Relaxed structures from a DFT study of atomic H adsorbed on Ru(10-15) precovered with 1.8 PhEt per nm²

They can include metastable forms and reference structures, such as a clean host or a free molecule. Learned potentials proposed many of the starting structures, and made any amorphous part.

A slab (C24H31Ru100), relaxed in rev-vdW-DF2 with the first 50 atoms held:
155
Lattice="14.2115 0 0 -6.4626 11.9131 0 0 0 25" pbc="T T F"
Ru 7.378 0.919 6
Ru 6.086 3.301 6
Ru 4.793 5.684 6
Ru 3.501 8.067 6
Ru 2.208 10.449 6
Ru 0.273 0.148 6.134
Ru -1.02 2.53 6.134
Ru -2.312 4.913 6.134
Ru -3.605 7.296 6.134
Ru -4.897 9.678 6.134
Ru 4.793 1.058 6.803
Ru 3.501 3.441 6.803
Ru 2.208 5.824 6.803
Ru 0.916 8.206 6.803
Ru -0.377 10.589 6.803
Ru 11.899 0.287 6.937
Ru 10.607 2.67 6.937
Ru 9.314 5.053 6.937
Ru 8.022 7.435 6.937
Ru 6.729 9.818 6.937
Ru 2.208 1.198 7.607
Ru 0.916 3.581 7.607
Ru -0.377 5.963 7.607
Ru -1.669 8.346 7.607
Ru -2.962 10.729 7.607
Ru 9.314 0.427 7.741
Ru 8.022 2.81 7.741
Ru 6.729 5.192 7.741
Ru 5.437 7.575 7.741
Ru 4.144 9.957 7.741
Ru -0.377 1.338 8.411
Ru -1.669 3.72 8.411
Ru -2.962 6.103 8.411
Ru -4.254 8.485 8.411
Ru -5.547 10.868 8.411
Ru 6.729 0.567 8.544
Ru 5.437 2.949 8.544
Ru 4.144 5.332 8.544
Ru 2.852 7.714 8.544
Ru 1.559 10.097 8.544
Ru 11.25 1.477 9.214
Ru 9.957 3.86 9.214
Ru 8.665 6.242 9.214
Ru 7.372 8.625 9.214
Ru 6.08 11.008 9.214
Ru 4.144 0.706 9.348
Ru 2.852 3.089 9.348
Ru 1.559 5.471 9.348
Ru 0.267 7.854 9.348
Ru -1.026 10.237 9.348
Ru 8.674 1.625 10.022
Ru 7.374 3.996 10.029
Ru 6.084 6.386 10.012
Ru 4.792 8.77 10.009
Ru 3.503 11.15 9.998
Ru 1.566 0.845 10.134
Ru 0.277 3.231 10.12
Ru -1.01 5.619 10.124
Ru -2.307 7.998 10.113
Ru -3.598 10.384 10.133
Ru 6.083 1.764 10.788
Ru 4.795 4.139 10.757
Ru 3.49 6.52 10.78
Ru 2.205 8.909 10.782
Ru 0.913 11.286 10.782
Ru 13.188 0.992 10.935
Ru 11.882 3.345 10.946
Ru 9.314 8.123 10.942
Ru 10.581 5.755 10.954
Ru 8.006 10.502 10.965
Ru 3.462 1.875 11.617
Ru 2.176 4.277 11.632
Ru 0.908 6.657 11.633
Ru -0.4 9.038 11.646
Ru 10.577 1.122 11.724
Ru 9.296 3.502 11.72
Ru 7.997 5.875 11.71
Ru 6.689 8.265 11.713
Ru 5.411 10.633 11.715
Ru -1.698 11.431 11.655
Ru 0.923 2.061 12.337
Ru -0.423 4.44 12.308
Ru -1.691 6.775 12.316
Ru -2.952 9.189 12.313
Ru -4.286 11.531 12.337
Ru 8.008 1.222 12.468
Ru 6.65 3.611 12.545
Ru 5.354 6.022 12.459
Ru 4.113 8.397 12.465
Ru 2.804 10.758 12.463
Ru 11.315 4.602 13.071
Ru 8.709 9.31 13.148
Ru 7.427 11.758 13.138
Ru 12.588 2.25 13.182
Ru 10.04 6.952 13.175
Ru 0.327 10.92 13.212
Ru 5.43 1.338 13.338
Ru 4.098 3.835 13.28
Ru 2.889 6.192 13.252
Ru 1.588 8.615 13.255
H 2.341 7.447 14.42
H 8.831 1.718 14.517
H 7.295 6.427 14.58
C 6.607 3.603 14.829
C 8.171 7.038 14.81
H -2.415 10.147 14.796
C 0.116 2.081 14.919
H 1.023 2.702 14.885
H 4.692 11.817 14.929
C 12.056 0.513 15.024
H 7.481 4.246 14.979
C 7.97 8.451 15
C 0.282 0.646 15.098
C 5.304 4.196 15.148
C 11.918 1.919 15.233
C 6.813 2.199 15.174
C -1.118 2.742 15.246
C 9.391 6.402 15.166
H 6.949 8.801 15.17
C 6.851 11.758 15.217
C 4.383 1.911 15.301
H -0.347 4.745 15.28
H -0.956 8.17 15.333
C 9.114 9.255 15.337
H 1.261 0.284 15.416
C 4.187 3.35 15.39
H 9.426 5.33 15.371
C -3.672 7.235 15.384
C -3.804 8.648 15.431
H 3.529 1.265 15.514
C 5.703 1.377 15.496
C 8.228 1.751 15.465
H 10.945 2.346 15.478
H -2.101 4.631 15.484
H 5.269 5.242 15.457
H 6.858 10.755 15.643
H 1.55 11.495 15.597
H -2.726 6.783 15.677
C -2.616 9.537 15.706
C -1.138 4.152 15.772
H -5.221 10.242 15.782
H 5.846 0.395 15.948
H 3.288 3.744 15.872
H 8.709 2.564 16.042
C -1.327 8.839 16.127
C 8.376 0.431 16.207
H -0.535 9.582 16.308
H 9.434 0.229 16.428
H -2.923 10.274 16.472
H -1.458 8.255 17.051
H 7.827 0.44 17.161
C -0.975 4.207 17.296
H -0.017 3.758 17.599
H -0.992 5.246 17.655
H -1.781 3.653 17.801

A slab (C24H31Ru100), relaxed in rev-vdW-DF2 with the first 50 atoms held:
155
Lattice="14.2115 0 0 -6.4626 11.9131 0 0 0 25" pbc="T T F"
Ru 7.378 0.919 6
Ru 6.086 3.301 6
Ru 4.793 5.684 6
Ru 3.501 8.067 6
Ru 2.208 10.449 6
Ru 0.273 0.148 6.134
Ru -1.02 2.53 6.134
Ru -2.312 4.913 6.134
Ru -3.605 7.296 6.134
Ru -4.897 9.678 6.134
Ru 4.793 1.058 6.803
Ru 3.501 3.441 6.803
Ru 2.208 5.824 6.803
Ru 0.916 8.206 6.803
Ru -0.377 10.589 6.803
Ru 11.899 0.287 6.937
Ru 10.607 2.67 6.937
Ru 9.314 5.053 6.937
Ru 8.022 7.435 6.937
Ru 6.729 9.818 6.937
Ru 2.208 1.198 7.607
Ru 0.916 3.581 7.607
Ru -0.377 5.963 7.607
Ru -1.669 8.346 7.607
Ru -2.962 10.729 7.607
Ru 9.314 0.427 7.741
Ru 8.022 2.81 7.741
Ru 6.729 5.192 7.741
Ru 5.437 7.575 7.741
Ru 4.144 9.957 7.741
Ru -0.377 1.338 8.411
Ru -1.669 3.72 8.411
Ru -2.962 6.103 8.411
Ru -4.254 8.485 8.411
Ru -5.547 10.868 8.411
Ru 6.729 0.567 8.544
Ru 5.437 2.949 8.544
Ru 4.144 5.332 8.544
Ru 2.852 7.714 8.544
Ru 1.559 10.097 8.544
Ru 11.25 1.477 9.214
Ru 9.957 3.86 9.214
Ru 8.665 6.242 9.214
Ru 7.372 8.625 9.214
Ru 6.08 11.008 9.214
Ru 4.144 0.706 9.348
Ru 2.852 3.089 9.348
Ru 1.559 5.471 9.348
Ru 0.267 7.854 9.348
Ru -1.026 10.237 9.348
Ru 8.665 1.614 10.03
Ru 7.38 4.003 10.004
Ru 6.087 6.391 10.006
Ru 4.8 8.767 10.004
Ru 3.498 11.152 10.009
Ru 1.565 0.849 10.116
Ru 0.281 3.236 10.135
Ru -1.018 5.608 10.124
Ru -2.308 7.998 10.114
Ru -3.598 10.387 10.129
Ru 6.088 1.762 10.77
Ru 4.793 4.142 10.787
Ru 3.498 6.529 10.791
Ru 2.208 8.909 10.787
Ru 0.91 11.288 10.784
Ru 10.593 5.744 10.917
Ru 9.306 8.121 10.922
Ru 13.189 0.984 10.95
Ru 11.889 3.345 10.959
Ru 8.005 10.526 10.952
Ru 3.468 1.87 11.638
Ru 2.192 4.27 11.643
Ru 0.884 6.66 11.646
Ru -0.402 9.038 11.645
Ru -1.703 11.411 11.605
Ru 10.583 1.127 11.705
Ru 9.293 3.496 11.714
Ru 7.993 5.867 11.738
Ru 6.707 8.265 11.727
Ru 5.412 10.637 11.713
Ru 0.928 2.048 12.314
Ru -0.4 4.384 12.33
Ru -3.014 9.204 12.326
Ru -4.28 11.534 12.326
Ru 6.684 3.648 12.447
Ru -1.712 6.805 12.366
Ru 5.413 6.025 12.478
Ru 4.106 8.395 12.462
Ru 2.825 10.756 12.452
Ru 7.987 1.254 12.583
Ru 11.303 4.601 13.127
Ru 9.949 6.985 13.123
Ru 8.7 9.351 13.066
Ru 12.626 2.183 13.168
Ru 4.175 3.813 13.223
Ru 2.878 6.221 13.232
Ru 1.629 8.549 13.217
Ru 7.45 11.711 13.167
Ru 5.361 1.467 13.275
Ru 0.295 10.85 13.298
H 4.371 5.452 14.095
C -1.706 6.937 14.585
H 4.682 11.402 14.619
C 8.395 0.681 14.784
H 2.187 2.018 14.846
C 7.754 1.953 14.775
H 8.372 2.854 14.833
H -0.728 7.4 14.756
C -2.879 7.776 14.808
C 12.052 0.049 14.851
H 9.48 0.663 14.875
C -1.835 5.519 14.914
H -2.712 8.86 14.899
C 11.966 1.465 15.09
C 6.346 2.057 15.145
H 1.091 4.224 15.219
H -0.916 4.994 15.175
C 9.943 5.82 15.219
H 7.228 7.175 15.158
C 6.761 11.218 15.154
C 1.226 11.375 15.21
H 11.003 1.909 15.349
C 11.108 4.959 15.254
C 10.078 7.247 15.261
H 8.954 9.085 15.25
H 6.693 10.144 15.325
C 0.228 0.036 15.367
C 5.604 0.858 15.376
C 0.212 1.459 15.442
C -1.021 2.168 15.368
H 1.277 8.431 15.399
C -0.198 11.484 15.37
H 5.981 3.013 15.527
H 8.979 5.38 15.479
H 3.021 10.234 15.503
C 1.521 2.153 15.729
H -5.324 11.427 15.665
H 4.611 0.923 15.832
H -1.057 3.178 15.768
H 11.038 4.007 15.785
H -0.743 10.647 15.817
C 9.04 8.155 15.882
C 2.057 10.393 16.019
C 1.457 3.635 16.076
C 7.66 7.544 16.102
H 2.465 4.011 16.307
C 1.439 9.036 16.324
H 2.019 1.593 16.542
H 6.97 8.29 16.522
H 7.706 6.708 16.817
H 9.439 8.535 16.844
H 0.462 9.113 16.824
H 0.815 3.83 16.949
H 2.108 8.44 16.961
H 2.3 10.892 16.98

A slab (C24H31Ru100), relaxed in rev-vdW-DF2 with the first 50 atoms held:
155
Lattice="14.2115 0 0 -6.4626 11.9131 0 0 0 25" pbc="T T F"
Ru 7.378 0.919 6
Ru 6.086 3.301 6
Ru 4.793 5.684 6
Ru 3.501 8.067 6
Ru 2.208 10.449 6
Ru 0.273 0.148 6.134
Ru -1.02 2.53 6.134
Ru -2.312 4.913 6.134
Ru -3.605 7.296 6.134
Ru -4.897 9.678 6.134
Ru 4.793 1.058 6.803
Ru 3.501 3.441 6.803
Ru 2.208 5.824 6.803
Ru 0.916 8.206 6.803
Ru -0.377 10.589 6.803
Ru 11.899 0.287 6.937
Ru 10.607 2.67 6.937
Ru 9.314 5.053 6.937
Ru 8.022 7.435 6.937
Ru 6.729 9.818 6.937
Ru 2.208 1.198 7.607
Ru 0.916 3.581 7.607
Ru -0.377 5.963 7.607
Ru -1.669 8.346 7.607
Ru -2.962 10.729 7.607
Ru 9.314 0.427 7.741
Ru 8.022 2.81 7.741
Ru 6.729 5.192 7.741
Ru 5.437 7.575 7.741
Ru 4.144 9.957 7.741
Ru -0.377 1.338 8.411
Ru -1.669 3.72 8.411
Ru -2.962 6.103 8.411
Ru -4.254 8.485 8.411
Ru -5.547 10.868 8.411
Ru 6.729 0.567 8.544
Ru 5.437 2.949 8.544
Ru 4.144 5.332 8.544
Ru 2.852 7.714 8.544
Ru 1.559 10.097 8.544
Ru 11.25 1.477 9.214
Ru 9.957 3.86 9.214
Ru 8.665 6.242 9.214
Ru 7.372 8.625 9.214
Ru 6.08 11.008 9.214
Ru 4.144 0.706 9.348
Ru 2.852 3.089 9.348
Ru 1.559 5.471 9.348
Ru 0.267 7.854 9.348
Ru -1.026 10.237 9.348
Ru 8.665 1.616 10.025
Ru 7.376 4.003 10.006
Ru 6.088 6.391 10.004
Ru 4.796 8.764 10.012
Ru 3.499 11.152 10.01
Ru 1.572 0.85 10.117
Ru 0.278 3.235 10.13
Ru -1.015 5.614 10.131
Ru -2.311 7.994 10.113
Ru -3.596 10.387 10.13
Ru 6.087 1.762 10.776
Ru 4.794 4.145 10.782
Ru 3.495 6.525 10.782
Ru 2.2 8.906 10.778
Ru 0.911 11.284 10.774
Ru 13.192 0.984 10.949
Ru 10.594 5.744 10.916
Ru 9.307 8.122 10.922
Ru 11.89 3.346 10.958
Ru 8.004 10.526 10.953
Ru 3.483 1.877 11.649
Ru 2.188 4.272 11.644
Ru 0.896 6.661 11.641
Ru -0.409 9.032 11.639
Ru -1.705 11.422 11.608
Ru 10.587 1.131 11.701
Ru 9.292 3.497 11.712
Ru 7.995 5.874 11.737
Ru 6.706 8.26 11.728
Ru 5.408 10.637 11.717
Ru 0.931 2.049 12.312
Ru -0.4 4.384 12.331
Ru -3.015 9.202 12.328
Ru -4.276 11.535 12.327
Ru -1.714 6.805 12.372
Ru 6.677 3.652 12.45
Ru 5.385 6.019 12.461
Ru 4.113 8.396 12.466
Ru 2.824 10.741 12.452
Ru 7.998 1.251 12.565
Ru 11.3 4.599 13.125
Ru 9.948 6.987 13.124
Ru 8.7 9.352 13.066
Ru 12.624 2.179 13.164
Ru 4.163 3.845 13.212
Ru 1.602 8.577 13.249
Ru 7.454 11.715 13.168
Ru 5.396 1.487 13.31
Ru 2.907 6.17 13.253
Ru 0.27 10.851 13.266
H 2.28 7.395 14.431
C -1.724 6.928 14.598
H 4.751 11.276 14.642
C 7.951 1.85 14.727
H 9.55 0.394 14.816
C 8.472 0.525 14.763
H 8.656 2.685 14.796
H -0.743 7.388 14.774
C -2.894 7.77 14.82
H 2.147 2.159 14.932
C -1.861 5.51 14.921
H -2.725 8.853 14.913
C 5.629 11.891 14.854
C 11.941 1.396 15.062
C 6.569 2.114 15.159
H 6.795 4.249 15.18
H 0.985 4.319 15.228
H -0.948 4.98 15.187
C 11.078 4.953 15.25
C 9.917 5.818 15.215
H 7.211 7.175 15.152
C 6.834 11.212 15.174
C 1.179 11.315 15.166
H 10.955 1.801 15.302
C 10.059 7.244 15.266
H 8.939 9.084 15.263
C 0.266 0.09 15.358
C 5.726 0.99 15.419
C -1.088 2.155 15.373
H 4.282 3.898 15.38
H 6.818 10.139 15.365
C -0.221 11.551 15.356
C 0.177 1.511 15.453
H 8.951 5.381 15.469
H 1.665 10.438 15.6
H -5.257 11.526 15.645
C 1.44 2.268 15.785
H -1.183 3.158 15.78
C 6.383 3.459 15.839
H 10.998 3.995 15.772
H -0.838 10.757 15.787
H 4.77 1.145 15.928
C 9.021 8.15 15.889
C 1.284 3.745 16.121
C 7.64 7.536 16.1
C 4.975 3.84 16.255
H 2.239 4.166 16.459
H 6.947 8.277 16.525
H 1.928 1.735 16.623
H 7.026 3.448 16.743
H 4.957 4.836 16.718
H 7.687 6.696 16.81
H 0.548 3.913 16.923
H 9.417 8.522 16.855
H 4.533 3.117 16.957

A slab (C24H31Ru100), relaxed in rev-vdW-DF2 with the first 50 atoms held:
155
Lattice="14.2115 0 0 -6.4626 11.9131 0 0 0 25" pbc="T T F"
Ru 7.378 0.919 6
Ru 6.086 3.301 6
Ru 4.793 5.684 6
Ru 3.501 8.067 6
Ru 2.208 10.449 6
Ru 0.273 0.148 6.134
Ru -1.02 2.53 6.134
Ru -2.312 4.913 6.134
Ru -3.605 7.296 6.134
Ru -4.897 9.678 6.134
Ru 4.793 1.058 6.803
Ru 3.501 3.441 6.803
Ru 2.208 5.824 6.803
Ru 0.916 8.206 6.803
Ru -0.377 10.589 6.803
Ru 11.899 0.287 6.937
Ru 10.607 2.67 6.937
Ru 9.314 5.053 6.937
Ru 8.022 7.435 6.937
Ru 6.729 9.818 6.937
Ru 2.208 1.198 7.607
Ru 0.916 3.581 7.607
Ru -0.377 5.963 7.607
Ru -1.669 8.346 7.607
Ru -2.962 10.729 7.607
Ru 9.314 0.427 7.741
Ru 8.022 2.81 7.741
Ru 6.729 5.192 7.741
Ru 5.437 7.575 7.741
Ru 4.144 9.957 7.741
Ru -0.377 1.338 8.411
Ru -1.669 3.72 8.411
Ru -2.962 6.103 8.411
Ru -4.254 8.485 8.411
Ru -5.547 10.868 8.411
Ru 6.729 0.567 8.544
Ru 5.437 2.949 8.544
Ru 4.144 5.332 8.544
Ru 2.852 7.714 8.544
Ru 1.559 10.097 8.544
Ru 11.25 1.477 9.214
Ru 9.957 3.86 9.214
Ru 8.665 6.242 9.214
Ru 7.372 8.625 9.214
Ru 6.08 11.008 9.214
Ru 4.144 0.706 9.348
Ru 2.852 3.089 9.348
Ru 1.559 5.471 9.348
Ru 0.267 7.854 9.348
Ru -1.026 10.237 9.348
Ru 8.67 1.623 10.016
Ru 7.373 3.997 10.035
Ru 6.085 6.383 10.01
Ru 4.796 8.77 10.004
Ru 3.505 11.151 10.002
Ru 1.566 0.847 10.133
Ru 0.274 3.233 10.116
Ru -1.01 5.622 10.126
Ru -2.308 7.996 10.109
Ru -3.603 10.382 10.132
Ru 6.087 1.759 10.779
Ru 4.787 4.142 10.775
Ru 3.501 6.525 10.788
Ru 2.211 8.911 10.791
Ru 0.919 11.29 10.785
Ru 13.187 0.999 10.927
Ru 11.885 3.349 10.947
Ru 9.314 8.128 10.949
Ru 10.579 5.755 10.953
Ru 8.005 10.507 10.965
Ru 3.463 1.869 11.606
Ru 2.169 4.259 11.638
Ru 0.904 6.657 11.639
Ru -0.396 9.037 11.641
Ru -1.704 11.421 11.642
Ru 10.578 1.124 11.719
Ru 9.299 3.501 11.721
Ru 8.003 5.875 11.709
Ru 6.698 8.267 11.714
Ru 5.41 10.635 11.716
Ru 0.927 2.044 12.338
Ru -0.422 4.445 12.313
Ru -1.694 6.771 12.316
Ru -2.946 9.182 12.309
Ru -4.287 11.551 12.338
Ru 7.993 1.224 12.455
Ru 5.385 6.027 12.452
Ru 4.124 8.405 12.48
Ru 2.808 10.774 12.462
Ru 6.686 3.63 12.58
Ru 11.31 4.596 13.068
Ru 7.364 11.749 13.128
Ru 12.592 2.25 13.179
Ru 2.878 6.19 13.226
Ru 10.034 6.956 13.168
Ru 1.595 8.606 13.236
Ru 8.753 9.354 13.169
Ru 0.321 10.926 13.212
Ru 5.47 1.314 13.304
Ru 4.06 3.831 13.271
H 3.089 7.84 14.091
H -1.781 9.575 14.748
H 10.685 0.557 14.788
C 7.107 3.176 14.767
H 8.196 3.259 14.848
C 6.335 4.372 14.787
H 6.852 5.326 14.845
H 7.009 7.286 14.806
C 11.72 0.887 14.912
C 0.141 1.702 15.017
H 1.185 2.044 15.02
H 0.352 4.447 15.035
H -0.916 7.187 14.951
C 8.048 7.591 14.952
C 9.068 6.597 15.096
C 6.278 11.778 15.05
C -0.113 0.295 15.213
C 6.512 1.897 15.189
C -0.877 2.697 15.231
C 4.933 4.352 15.175
H 8.798 5.551 15.242
C 8.298 8.964 15.23
C -4.541 9.385 15.231
H 8.397 0.889 15.337
C 11.975 2.245 15.266
C -3.484 8.399 15.306
H 5.95 10.768 15.304
C 5.095 1.869 15.401
C 4.304 3.081 15.364
C -3.802 7.023 15.37
H 0.274 10.891 15.387
H -1.316 4.774 15.501
H -4.273 10.4 15.531
H 11.166 2.918 15.563
H 4.499 5.262 15.596
C -2.092 8.91 15.584
H 7.492 9.593 15.601
C -0.475 4.08 15.674
H -3.055 6.304 15.708
H -5.815 11.594 15.69
H 3.302 3.047 15.804
C -1.014 7.862 15.82
H 4.648 0.992 15.88
C 7.468 0.98 15.931
H -0.034 8.345 15.959
C 0.508 11.504 16.292
H -2.165 9.582 16.462
H -1.22 7.252 16.714
H 1.278 10.944 16.842
H 7.751 1.504 16.867
H -0.408 11.527 16.9
C -0.048 4.117 17.147
H 0.811 3.452 17.325
H 0.247 5.135 17.439
H -0.866 3.79 17.806
